Relaxed structures from a DFT study of an O vacancy holding one H in amorphous InGaZnO4 (cooled at 3 K/ps)

They can include metastable forms and reference structures, such as a clean host or a free molecule. Learned potentials proposed many of the starting structures, and made any amorphous part.

A periodic cell (Ga24HIn24O95Zn24, charge +1), relaxed in HSE06:
168
Lattice="12.899 0 0 0 12.899 0 0 0 12.899" pbc="T T T"
O 5.44 6.493 0.124
O 11.162 3.398 0.165
O 1.694 2.898 0.253
O 10.948 8.701 0.283
O 5.095 3.5 0.444
O 2.312 7.789 0.534
O 8.097 7.921 0.635
O 8.682 10.869 0.709
O 0.128 5.28 0.811
Ga 9.805 7.357 0.84
Ga 6.132 4.962 0.926
Zn 2.022 0.883 1.061
H 7.436 2.417 1.057
O 3.413 10.29 1.119
Ga 5.214 1.251 1.245
Zn 3.335 3.485 1.239
In 4.421 8.32 1.168
Zn 1.558 9.647 1.188
In 8.557 0.046 1.338
In 12.841 3.303 1.445
Zn 10.41 10.161 1.408
O 5.247 12.267 1.383
O 7.052 1.713 1.605
In 9.851 4.428 1.649
Ga 11.64 0.153 1.698
In 1.68 6.24 1.785
Zn 7.641 9.416 1.916
O 3.599 1.69 1.986
O 0.221 1.249 2.079
O 10.186 1.149 2.187
O 10.342 6.583 2.418
Ga 3.782 11.559 2.368
O 2.792 4.706 2.515
O 11.326 11.437 2.502
O 5.849 9.026 2.582
O 6.058 5.287 2.712
O 3.409 7.353 2.845
O 2.215 12.445 2.757
O 11.446 3.873 2.964
O 9.325 9.398 2.992
O 1.248 9.601 3.064
O 8.078 12.063 3.161
O 0.73 6.814 3.53
In 7.961 5.308 3.597
Zn 11.906 5.745 3.581
Ga 1.109 0.724 3.698
O 5.501 1.282 3.659
Zn 10.374 2.259 3.766
In 4.136 5.606 3.845
Zn 6.346 12.415 3.941
Zn 7.006 2.356 3.963
Zn 10.034 7.907 3.953
Ga 2.058 8.181 3.982
In 9.795 11.212 4.038
O 4.654 11.28 4.003
O 1.942 2.246 4.138
Ga 3.827 1.956 4.188
Ga 5.134 9.393 4.22
In 0.251 10.505 4.606
O 12.76 12.639 4.599
O 8.69 1.88 4.709
O 4.168 3.653 4.854
O 8.439 6.867 4.87
O 3.524 8.911 4.928
O 11.195 9.952 5.027
O 7.238 3.983 5.087
O 11.293 6.918 5.104
O 11.365 2.108 5.434
Zn 1.871 3.789 5.414
O 0.017 4.565 5.429
O 5.242 6.273 5.519
O 6.437 9.274 5.489
Zn 3.435 11.919 5.502
O 2.429 5.786 5.58
O 1.039 8.578 5.686
O 3.575 0.884 5.778
O 7.028 12.439 5.784
O 10.027 12.465 5.781
In 0.384 6.597 5.902
Zn 6.81 7.401 5.912
Ga 11.689 0.399 5.971
Ga 8.497 0.59 6.017
Zn 5.605 4.286 5.982
O 1.645 11.204 6.1
Ga 11.645 3.665 6.329
Zn 9.799 6.499 6.323
Zn 8.438 3.482 6.531
O 10.06 4.59 6.594
In 2.672 9.397 6.811
Zn 11.132 9.421 6.825
In 6.356 10.837 6.843
O 4.256 10.897 6.96
In 3.727 6.07 7.134
O 1.894 2.961 7.267
Ga 3.071 1.563 7.421
O 8.011 1.682 7.452
O 12.555 0.515 7.558
O 7.511 6.997 7.718
O 10.306 7.931 7.723
O 5.297 4.763 7.81
O 3.596 7.927 7.912
O 0.164 6.31 7.965
O 11.959 10.672 7.972
In 0.886 11.838 8.046
O 11.885 3.441 8.177
O 7.8 10.22 8.183
O 4.623 2.15 8.262
Zn 6.259 1.104 8.376
O 8.299 4.139 8.489
In 0.91 4.42 8.57
O 2.759 0.156 8.688
O 5.849 12.14 8.661
Zn 10.306 4.617 8.794
O 2.909 5.055 8.847
In 8.583 8.366 8.784
O 2.303 10.422 8.784
Ga 4.044 11.424 8.805
Zn 11.746 1.598 8.937
Ga 4.194 3.734 9.124
In 6.77 5.572 9.061
Zn 11.808 7.269 9.12
Ga 8.594 2.485 9.296
O 5.091 9.858 9.429
O 9.89 1.212 9.612
Ga 4.207 8.279 9.593
Ga 6.769 10.617 9.691
Ga 11.389 10.752 9.712
O 7.143 1.67 10.105
O 10.857 5.878 10.087
O 5.367 7.013 10.196
O 11.593 8.974 10.207
O 0.157 11.637 10.241
O 5.514 4.224 10.414
O 3.072 2.789 10.5
O 9.872 11.341 10.489
O 0.471 4.295 10.621
O 7.861 9.101 10.573
Zn 8.559 0.017 10.689
O 12.401 1.605 10.744
O 7.895 6.273 10.698
O 2.76 8.433 10.741
O 9.482 3.516 10.755
In 3.281 0.793 10.879
In 1.951 10.414 10.881
O 3.741 11.623 10.873
O 7.044 11.605 11.22
Zn 4.591 5.657 11.409
Ga 1.928 3.796 11.548
O 0.154 7.105 11.549
Ga 0.055 0.08 11.551
Ga 8.794 4.984 11.579
In 6.237 2.695 11.663
Ga 1.966 7.119 11.742
In 10.542 1.866 11.76
In 11.94 5.255 11.808
In 6.811 7.749 11.834
Zn 8.759 10.412 11.77
O 2.756 5.454 11.906
Ga 12.24 8.717 11.895
O 1.781 0.113 12.201
O 5.014 1.025 12.204
O 8.774 0.959 12.401
O 0.637 9.932 12.414
In 5.265 11.317 12.383
O 5.535 9.271 12.539
O 11.612 0.033 12.785
O 7.543 4.168 12.795
O 10.003 5.76 12.776

A periodic cell (Ga24HIn24O95Zn24, charge +1), relaxed in r2SCAN:
168
Lattice="12.899 0 0 0 12.899 0 0 0 12.899" pbc="T T T"
O 11.235 3.46 0.159
O 5.047 3.855 0.239
O 5.448 6.615 0.232
O 1.71 2.898 0.295
O 10.94 8.783 0.312
O 7.732 4.33 0.573
O 2.271 7.809 0.552
O 8.074 7.955 0.659
O 8.598 10.924 0.719
H 7.568 3.394 0.861
O 0.154 5.307 0.934
Ga 9.793 7.443 0.859
O 6.898 1.773 1.01
Zn 2.032 0.906 1.053
Ga 6.088 5.127 1.13
O 3.314 10.299 1.113
Zn 3.403 3.544 1.199
In 4.388 8.392 1.159
Zn 1.472 9.64 1.213
In 8.422 0.186 1.279
Zn 10.338 10.258 1.389
Ga 5.251 1.142 1.494
O 5.245 12.183 1.506
In 12.868 3.312 1.553
In 9.821 4.518 1.583
Ga 11.56 0.2 1.695
In 1.742 6.251 1.844
Zn 7.578 9.484 1.889
O 3.611 1.778 2.021
O 0.178 1.248 2.093
O 10.118 1.257 2.117
O 10.321 6.626 2.418
Ga 3.718 11.498 2.405
O 11.266 11.489 2.521
O 2.817 4.674 2.567
O 5.81 9.074 2.597
O 2.219 12.513 2.734
O 6.017 5.318 2.917
O 3.398 7.376 2.872
O 11.381 3.92 2.968
O 9.263 9.432 2.977
O 1.256 9.643 3.104
O 8.046 12.175 3.134
O 5.558 1.32 3.552
Zn 11.876 5.798 3.552
O 0.725 6.836 3.57
Ga 1.056 0.714 3.707
Zn 10.294 2.32 3.729
In 8.015 5.26 3.728
In 4.108 5.635 3.939
Zn 6.312 12.367 3.923
Zn 9.988 7.965 3.979
Ga 2.042 8.202 4.016
In 9.722 11.24 4.035
O 4.605 11.271 4.048
Ga 3.779 1.975 4.115
O 1.883 2.253 4.131
Zn 6.948 2.399 4.17
Ga 5.111 9.379 4.254
O 12.725 12.606 4.609
O 8.675 1.897 4.75
In 0.191 10.48 4.658
O 4.15 3.623 4.889
O 8.422 6.92 4.939
O 3.514 8.87 4.987
O 11.111 9.912 5.025
O 11.268 6.941 5.11
O 11.383 2.08 5.342
O 7.208 3.993 5.259
Zn 1.879 3.791 5.404
O 0.026 4.569 5.363
O 6.434 9.267 5.502
Zn 3.4 11.925 5.532
O 2.416 5.78 5.635
O 5.211 6.264 5.629
O 3.617 0.897 5.722
O 0.998 8.583 5.732
O 6.981 12.447 5.765
O 9.979 12.453 5.805
In 0.356 6.587 5.915
Ga 11.642 0.384 5.961
Zn 6.776 7.396 5.969
Ga 8.456 0.591 6.051
Zn 5.539 4.252 6.074
O 1.63 11.205 6.107
Ga 11.679 3.622 6.236
Zn 9.777 6.509 6.325
O 10.081 4.568 6.534
Zn 8.439 3.449 6.641
Zn 11.091 9.348 6.819
In 2.65 9.379 6.864
In 6.343 10.833 6.859
O 4.231 10.885 6.971
O 1.889 2.938 7.233
In 3.713 6.051 7.217
Ga 3.095 1.562 7.384
O 7.974 1.68 7.487
O 12.491 0.492 7.558
O 7.453 6.986 7.767
O 10.29 7.866 7.778
O 5.301 4.733 7.898
O 11.967 10.59 7.949
O 0.061 6.236 7.994
O 3.566 7.907 7.993
In 0.869 11.839 8.048
O 11.931 3.408 8.1
O 7.814 10.224 8.189
O 4.623 2.128 8.276
Zn 6.267 1.095 8.408
Zn 10.424 4.648 8.539
O 2.724 0.156 8.646
O 8.4 4.197 8.571
In 0.939 4.365 8.576
O 5.832 12.129 8.662
In 8.543 8.347 8.839
O 2.273 10.402 8.796
Ga 4.033 11.385 8.819
Zn 11.744 1.598 8.938
O 2.917 5.009 8.911
Zn 11.793 7.264 9.148
Ga 4.25 3.697 9.212
In 6.75 5.562 9.152
O 5.117 9.808 9.412
Ga 8.546 2.604 9.502
O 9.908 1.37 9.64
Ga 4.235 8.234 9.664
Ga 6.768 10.631 9.703
Ga 11.373 10.71 9.68
O 7.123 1.615 10.149
O 10.804 5.709 10.097
O 11.518 8.919 10.224
O 0.123 11.611 10.232
O 5.344 6.935 10.325
O 9.861 11.346 10.425
O 3.076 2.784 10.521
O 5.637 4.108 10.484
Zn 8.598 0.027 10.584
O 0.482 4.286 10.639
O 7.846 9.171 10.616
O 12.435 1.607 10.735
O 7.969 6.436 10.653
In 3.217 0.763 10.837
O 2.77 8.436 10.784
O 3.719 11.592 10.814
In 1.939 10.408 10.909
O 9.142 3.508 11.098
Ga 9.265 5.31 11.161
O 7.046 11.678 11.196
O 0.152 7.105 11.525
Ga 0.034 0.055 11.553
Ga 1.945 3.781 11.574
Zn 4.674 5.46 11.608
In 10.572 1.905 11.793
Ga 1.988 7.108 11.761
Zn 8.736 10.515 11.782
In 6.245 2.457 11.864
In 12.074 5.241 11.94
In 6.781 7.82 11.87
Ga 12.216 8.719 11.912
O 2.759 5.443 11.958
O 1.757 0.071 12.213
O 8.892 0.848 12.305
O 4.831 0.882 12.254
O 0.594 9.941 12.427
In 5.26 11.46 12.37
O 5.525 9.388 12.552
O 10.11 5.893 12.728
O 11.602 0.029 12.788

A periodic cell (Ga24HIn24O95Zn24, charge +1), relaxed in HSE06:
168
Lattice="12.899 0 0 0 12.899 0 0 0 12.899" pbc="T T T"
O 11.24 3.469 0.161
O 5.065 3.857 0.245
O 5.468 6.616 0.246
O 1.714 2.913 0.297
O 10.952 8.789 0.31
O 7.756 4.33 0.587
O 2.302 7.786 0.558
O 8.094 7.984 0.631
O 8.613 10.931 0.704
H 7.586 3.387 0.821
Ga 9.803 7.454 0.846
O 0.179 5.3 0.935
Zn 2.045 0.925 1.045
O 6.89 1.742 0.959
Ga 6.113 5.123 1.131
Zn 3.409 3.544 1.196
In 4.407 8.391 1.177
Zn 1.489 9.626 1.216
O 3.323 10.267 1.166
In 8.442 0.186 1.264
Zn 10.343 10.266 1.388
Ga 5.277 1.139 1.546
In 12.86 3.316 1.539
O 5.22 12.191 1.471
In 9.829 4.538 1.598
Ga 11.567 0.215 1.697
In 1.754 6.248 1.853
Zn 7.594 9.492 1.884
O 3.634 1.786 2.022
O 0.182 1.267 2.095
O 10.121 1.262 2.115
O 10.326 6.643 2.406
Ga 3.726 11.506 2.406
O 11.26 11.509 2.518
O 2.857 4.697 2.553
O 5.825 9.069 2.606
O 2.233 12.528 2.73
O 6.035 5.314 2.917
O 3.405 7.379 2.89
O 11.389 3.93 2.955
O 9.273 9.447 2.987
O 1.217 9.627 3.106
O 8.059 12.173 3.109
Zn 11.883 5.812 3.545
O 5.571 1.32 3.555
O 0.74 6.825 3.57
Ga 1.068 0.725 3.695
Zn 10.287 2.327 3.73
In 8.019 5.251 3.742
In 4.123 5.633 3.934
Zn 6.338 12.366 3.927
Zn 9.968 7.951 3.966
Ga 2.039 8.207 4.015
O 4.622 11.282 4.039
In 9.736 11.253 4.024
Ga 3.782 1.983 4.123
O 1.894 2.259 4.131
Zn 6.944 2.421 4.187
Ga 5.112 9.388 4.252
O 12.75 12.62 4.61
O 8.663 1.885 4.737
In 0.198 10.488 4.659
O 4.18 3.624 4.878
O 8.42 6.91 4.948
O 3.503 8.911 4.97
O 11.128 9.952 5.032
O 11.278 6.953 5.105
O 7.216 4.002 5.283
O 11.366 2.092 5.355
Zn 1.86 3.786 5.417
O 0.01 4.572 5.383
O 6.411 9.264 5.519
Zn 3.402 11.921 5.53
O 2.411 5.763 5.646
O 5.194 6.268 5.63
O 3.604 0.896 5.718
O 1.013 8.566 5.734
O 7.005 12.421 5.76
O 9.984 12.468 5.782
Ga 11.647 0.393 5.947
In 0.361 6.582 5.916
Ga 8.457 0.593 6.046
Zn 6.769 7.392 5.978
Zn 5.54 4.273 6.085
O 1.626 11.194 6.105
Ga 11.664 3.63 6.254
Zn 9.799 6.508 6.315
O 10.073 4.572 6.569
Zn 8.427 3.45 6.679
Zn 11.086 9.373 6.818
In 2.654 9.376 6.854
In 6.326 10.84 6.855
O 4.226 10.885 6.972
O 1.873 2.928 7.241
In 3.7 6.05 7.217
Ga 3.089 1.563 7.382
O 7.957 1.669 7.473
O 12.48 0.472 7.552
O 7.42 6.991 7.796
O 10.268 7.891 7.774
O 5.289 4.755 7.91
O 0.047 6.228 7.987
O 3.561 7.903 7.982
O 11.973 10.587 7.966
In 0.861 11.83 8.036
O 11.925 3.404 8.111
O 7.79 10.24 8.181
O 4.615 2.139 8.262
Zn 6.262 1.101 8.427
O 2.719 0.152 8.639
O 8.383 4.187 8.604
In 0.924 4.365 8.579
Zn 10.416 4.629 8.576
O 5.812 12.129 8.662
In 8.515 8.377 8.795
O 2.262 10.4 8.777
Ga 4.02 11.381 8.816
Zn 11.725 1.583 8.93
O 2.896 4.997 8.888
Zn 11.775 7.261 9.14
Ga 4.23 3.699 9.205
In 6.734 5.563 9.174
O 5.1 9.807 9.409
O 9.887 1.365 9.631
Ga 8.54 2.61 9.551
Ga 4.224 8.229 9.655
Ga 6.746 10.63 9.695
Ga 11.39 10.697 9.695
O 10.793 5.726 10.111
O 7.11 1.633 10.171
O 11.563 8.914 10.23
O 0.132 11.607 10.238
O 5.333 6.945 10.332
O 9.866 11.312 10.419
O 3.057 2.771 10.509
O 5.601 4.102 10.483
Zn 8.633 0.012 10.59
O 0.475 4.284 10.643
O 7.829 9.147 10.587
O 12.413 1.589 10.728
O 7.918 6.38 10.713
In 3.191 0.748 10.811
O 2.75 8.417 10.761
O 3.687 11.572 10.81
In 1.929 10.379 10.878
O 9.206 3.513 11.097
Ga 9.267 5.314 11.184
O 7.043 11.664 11.184
Ga 0.038 0.054 11.552
Ga 1.944 3.778 11.567
Zn 4.68 5.469 11.621
O 0.161 7.093 11.562
In 10.589 1.912 11.798
In 6.157 2.436 11.848
Ga 1.995 7.1 11.77
Zn 8.72 10.489 11.768
In 12.082 5.241 11.95
O 2.763 5.435 11.935
In 6.772 7.826 11.871
Ga 12.233 8.709 11.921
O 1.754 0.104 12.205
O 4.801 0.853 12.191
O 8.941 0.829 12.305
In 5.252 11.469 12.344
O 0.624 9.92 12.418
O 5.52 9.398 12.558
O 10.124 5.895 12.74
O 11.628 0.034 12.799

A periodic cell (Ga24HIn24O95Zn24, charge +1), relaxed in r2SCAN:
168
Lattice="12.899 0 0 0 12.899 0 0 0 12.899" pbc="T T T"
O 11.248 3.403 0.006
O 5.162 3.81 0.217
O 5.459 6.596 0.185
O 1.694 2.912 0.296
O 2.244 7.776 0.525
O 8.026 8.122 0.541
O 10.991 8.553 0.519
O 7.813 4.369 0.59
O 8.668 10.955 0.718
Ga 9.601 7.345 0.879
Zn 2.055 0.908 1.036
O 0.042 5.291 0.975
O 6.901 1.652 1.069
Zn 3.486 3.526 1.144
Ga 6.179 5.1 1.072
In 4.394 8.354 1.164
Zn 1.457 9.611 1.199
O 3.293 10.245 1.174
In 8.383 0.162 1.287
Ga 5.197 1.086 1.289
In 9.758 4.343 1.275
Zn 10.371 10.169 1.378
In 12.821 3.271 1.489
O 5.263 12.125 1.558
Ga 11.528 0.187 1.678
In 1.72 6.209 1.805
Zn 7.562 9.574 1.88
O 3.616 1.754 1.959
O 10.074 1.241 2.112
O 0.127 1.256 2.09
O 9.478 6.229 2.396
Ga 3.709 11.504 2.41
O 2.875 4.682 2.48
O 11.238 11.475 2.495
O 5.831 9.041 2.612
O 2.178 12.49 2.697
O 11.144 3.886 2.837
O 6.013 5.56 2.81
O 3.363 7.368 2.85
O 9.299 9.377 2.941
O 1.147 9.579 3.077
O 8.001 12.09 3.125
O 0.705 6.759 3.547
O 5.539 1.353 3.558
Ga 1.058 0.708 3.682
Zn 11.912 5.54 3.652
In 7.805 5.952 3.726
Zn 10.224 2.25 3.751
In 4.112 5.646 3.907
Zn 6.272 12.453 3.913
Ga 2.002 8.175 3.978
In 9.692 11.245 4.006
Ga 3.809 1.981 4.092
O 1.894 2.248 4.08
O 4.569 11.287 4.069
Zn 10.121 8.174 4.162
Ga 5.069 9.416 4.237
Zn 6.833 2.46 4.401
O 12.719 12.58 4.568
In 0.178 10.46 4.656
O 4.106 3.682 4.827
O 8.658 1.958 4.868
O 7.505 4.316 4.925
O 3.47 8.866 4.943
O 11.264 6.853 4.985
O 8.491 7.292 5.109
O 11.061 9.879 5.054
O 0.026 4.546 5.236
O 11.435 2.07 5.275
Zn 1.952 3.784 5.365
O 6.354 9.3 5.517
Zn 3.364 11.943 5.55
O 5.301 6.204 5.576
O 3.573 0.914 5.723
O 2.414 5.786 5.651
O 0.961 8.567 5.705
O 7.011 12.435 5.755
O 9.991 12.457 5.765
Ga 11.657 0.375 5.923
In 0.373 6.569 5.896
Zn 5.706 4.094 5.99
Ga 8.46 0.58 6.101
H 6.213 2.496 6.083
Zn 6.695 7.499 6.096
O 1.595 11.177 6.104
Ga 11.736 3.591 6.205
Zn 9.812 6.495 6.322
Zn 8.452 3.494 6.453
O 10.158 4.574 6.481
In 2.643 9.345 6.838
Zn 11.015 9.417 6.896
In 6.32 10.862 6.866
O 4.198 10.884 6.969
O 1.904 2.955 7.202
In 3.801 5.972 7.176
Ga 3.086 1.553 7.402
O 12.508 0.474 7.515
O 8.069 1.633 7.577
O 5.342 4.651 7.828
O 7.406 6.985 7.792
O 10.292 7.851 7.788
O 3.601 7.856 7.918
O 0.039 6.229 7.971
O 11.904 10.602 8.03
O 12.006 3.411 8.051
In 0.851 11.808 8.056
O 7.804 10.195 8.175
Zn 6.262 1.096 8.443
O 4.58 2.041 8.395
O 8.44 4.184 8.459
Zn 10.449 4.601 8.478
O 2.677 0.121 8.624
In 1.006 4.386 8.561
O 5.816 12.116 8.665
O 2.227 10.339 8.767
Ga 3.995 11.36 8.814
Zn 11.848 1.614 8.9
O 2.985 4.992 8.913
In 8.525 8.307 8.869
In 6.754 5.514 9.123
Zn 11.768 7.253 9.159
Ga 8.541 2.547 9.328
Ga 4.323 3.668 9.252
O 5.099 9.785 9.382
O 10.018 1.49 9.642
Ga 4.223 8.199 9.606
Ga 6.745 10.621 9.688
Ga 11.327 10.71 9.77
O 10.803 5.625 10.064
O 7.176 1.599 10.17
O 5.333 6.919 10.291
O 11.402 8.896 10.315
O 0.109 11.571 10.259
O 3.09 2.773 10.532
O 5.735 4.132 10.465
O 8.017 6.522 10.55
O 9.834 11.43 10.493
Zn 8.48 0.052 10.636
O 0.504 4.279 10.611
O 7.816 9.193 10.605
O 12.532 1.572 10.696
O 2.749 8.394 10.727
In 3.286 0.757 10.845
O 3.658 11.548 10.769
In 1.898 10.347 10.887
O 8.88 3.54 11.099
Ga 9.236 5.329 11.099
O 7.016 11.649 11.209
O 0.155 7.082 11.477
Ga 0.084 0.034 11.556
Ga 1.953 3.754 11.562
Zn 4.703 5.384 11.608
In 10.622 1.815 11.685
Ga 2.004 7.076 11.73
In 6.705 7.83 11.801
Zn 8.679 10.499 11.786
In 12.09 5.236 11.888
O 2.769 5.413 11.961
Ga 12.156 8.635 11.986
In 7.004 2.682 12.082
O 1.784 0.054 12.223
O 4.805 0.709 12.299
O 8.83 1.006 12.313
O 0.538 9.889 12.427
In 5.199 11.445 12.37
O 5.453 9.381 12.528
O 10.136 5.914 12.656
O 11.597 0.059 12.759

A periodic cell (Ga24HIn24O95Zn24, charge +1), relaxed in HSE06:
168
Lattice="12.899 0 0 0 12.899 0 0 0 12.899" pbc="T T T"
O 5.191 3.814 0.212
O 5.481 6.597 0.189
O 1.694 2.925 0.296
O 2.264 7.749 0.534
O 8.036 8.146 0.511
O 10.984 8.566 0.509
O 7.827 4.345 0.646
O 8.67 10.97 0.71
Ga 9.599 7.357 0.86
Zn 2.061 0.922 1.032
O 6.886 1.613 1.023
O 0.062 5.277 0.965
Zn 3.503 3.516 1.142
Ga 6.191 5.103 1.08
Ga 5.181 1.057 1.202
In 4.405 8.346 1.185
Zn 1.468 9.595 1.207
O 3.297 10.209 1.232
In 8.392 0.165 1.286
In 9.776 4.369 1.267
Zn 10.364 10.181 1.383
In 12.81 3.269 1.459
O 5.247 12.113 1.518
Ga 11.53 0.202 1.686
In 1.729 6.197 1.813
O 3.646 1.742 1.927
Zn 7.57 9.576 1.878
O 10.073 1.241 2.125
O 0.123 1.277 2.1
O 9.466 6.247 2.376
Ga 3.718 11.512 2.409
O 2.923 4.704 2.459
O 11.23 11.493 2.496
O 5.837 9.043 2.618
O 2.186 12.496 2.685
O 11.143 3.897 2.816
O 6.028 5.594 2.807
O 3.365 7.368 2.867
O 9.3 9.402 2.951
O 1.1 9.558 3.082
O 8.016 12.113 3.124
O 0.718 6.745 3.542
O 5.55 1.368 3.595
Ga 1.076 0.714 3.671
Zn 11.93 5.537 3.658
In 7.818 5.958 3.713
Zn 10.226 2.253 3.761
In 4.127 5.649 3.904
Zn 6.287 12.475 3.923
Ga 1.996 8.178 3.974
In 9.699 11.266 3.999
Ga 3.838 1.98 4.124
O 1.933 2.237 4.076
O 4.582 11.303 4.063
Zn 10.121 8.191 4.17
Ga 5.068 9.431 4.234
Zn 6.847 2.478 4.419
O 12.749 12.583 4.57
In 0.18 10.458 4.664
O 4.122 3.69 4.831
O 8.671 1.972 4.911
O 7.518 4.335 4.904
O 3.455 8.909 4.923
O 11.275 6.862 4.98
O 8.492 7.288 5.1
O 11.065 9.898 5.061
O 0.023 4.547 5.241
O 11.449 2.078 5.276
Zn 1.957 3.775 5.374
O 6.332 9.303 5.527
O 5.282 6.216 5.576
Zn 3.367 11.935 5.556
O 3.566 0.907 5.742
O 2.408 5.776 5.662
O 0.973 8.55 5.704
O 10.002 12.474 5.747
O 7.034 12.419 5.761
Ga 11.673 0.381 5.91
In 0.381 6.564 5.897
Zn 5.709 4.131 5.996
Ga 8.466 0.577 6.123
H 6.277 2.54 6.129
Zn 6.691 7.499 6.091
O 1.587 11.163 6.109
Ga 11.735 3.599 6.209
Zn 9.827 6.5 6.309
Zn 8.446 3.501 6.451
O 10.161 4.58 6.492
In 2.646 9.339 6.828
Zn 10.995 9.444 6.905
In 6.309 10.868 6.862
O 4.194 10.876 6.976
O 1.891 2.946 7.21
In 3.787 5.973 7.177
Ga 3.08 1.551 7.413
O 12.5 0.454 7.513
O 8.061 1.585 7.617
O 5.326 4.676 7.834
O 7.383 6.98 7.798
O 10.267 7.869 7.791
O 3.591 7.852 7.913
O 12.009 3.408 8.048
O 0.031 6.221 7.96
O 11.897 10.606 8.047
In 0.842 11.797 8.05
O 7.776 10.187 8.168
O 4.575 2.05 8.388
Zn 6.247 1.086 8.476
O 8.431 4.166 8.456
Zn 10.44 4.573 8.487
O 2.669 0.115 8.63
In 0.997 4.388 8.561
O 5.796 12.103 8.669
O 2.21 10.332 8.75
Ga 3.98 11.347 8.817
Zn 11.847 1.609 8.895
O 2.969 4.979 8.896
In 8.491 8.306 8.85
In 6.743 5.512 9.127
Zn 11.748 7.251 9.144
Ga 4.312 3.671 9.248
Ga 8.524 2.538 9.335
O 5.078 9.78 9.393
Ga 4.209 8.191 9.602
O 10.023 1.528 9.658
Ga 6.726 10.611 9.68
Ga 11.328 10.705 9.786
O 10.801 5.619 10.064
O 7.174 1.603 10.203
O 5.329 6.93 10.295
O 11.428 8.895 10.321
O 0.111 11.559 10.27
O 5.72 4.144 10.449
O 3.085 2.757 10.53
O 8.003 6.516 10.548
O 9.834 11.423 10.5
O 0.505 4.276 10.611
O 7.8 9.181 10.587
Zn 8.469 0.05 10.667
O 12.527 1.551 10.692
O 2.726 8.373 10.709
In 3.255 0.741 10.828
O 3.619 11.525 10.766
In 1.881 10.314 10.858
O 8.848 3.564 11.105
Ga 9.235 5.341 11.09
O 7.003 11.631 11.201
O 0.158 7.071 11.508
Ga 0.087 0.025 11.558
Ga 1.958 3.75 11.555
Zn 4.713 5.388 11.614
In 10.64 1.807 11.684
Ga 2.006 7.065 11.741
In 6.692 7.836 11.794
Zn 8.665 10.486 11.778
In 12.096 5.234 11.882
O 2.775 5.404 11.941
Ga 12.165 8.627 11.992
In 7.04 2.706 12.096
O 1.779 0.078 12.22
O 4.777 0.661 12.252
O 8.863 1.012 12.325
In 5.181 11.421 12.341
O 0.561 9.864 12.421
O 5.431 9.37 12.529
O 10.137 5.921 12.647
O 11.616 0.074 12.773
O 11.242 3.412 12.888
